Relaxed crystal structures

Ba8Hf3Nb4O24 (P-3m1), relaxed in HSE06:
{"group": "P-3m1", "cell": {"a": 5.84, "c": 19.017}, "sites": [["Hf", "1a", 0, 0, 0], ["Hf", "2d", "1/3", "2/3", 0.8727], ["Nb", "2d", "1/3", "2/3", 0.2556], ["Nb", "2c", 0, 0, 0.3862], ["Ba", "2d", "1/3", "2/3", 0.0645], ["Ba", "2c", 0, 0, 0.1913], ["Ba", "2d", "1/3", "2/3", 0.6792], ["Ba", "2d", "1/3", "2/3", 0.4565], ["O", "6i", 0.8328, 0.1672, 0.0638], ["O", "6i", 0.4948, 0.5052, 0.1897], ["O", "6i", 0.1698, 0.8302, 0.3089], ["O", "6i", 0.838, 0.162, 0.4294]]}

Ba2LuNbO6 (R-3), relaxed in HSE06:
{"group": "R-3", "cell": {"a": 5.923, "c": 14.5}, "sites": [["Ba", "6c", 0, 0, 0.25], ["Lu", "3a", 0, 0, 0], ["Nb", "3b", 0, 0, 0.5], ["O", "18f", 0.1864, 0.3506, 0.0876]]}
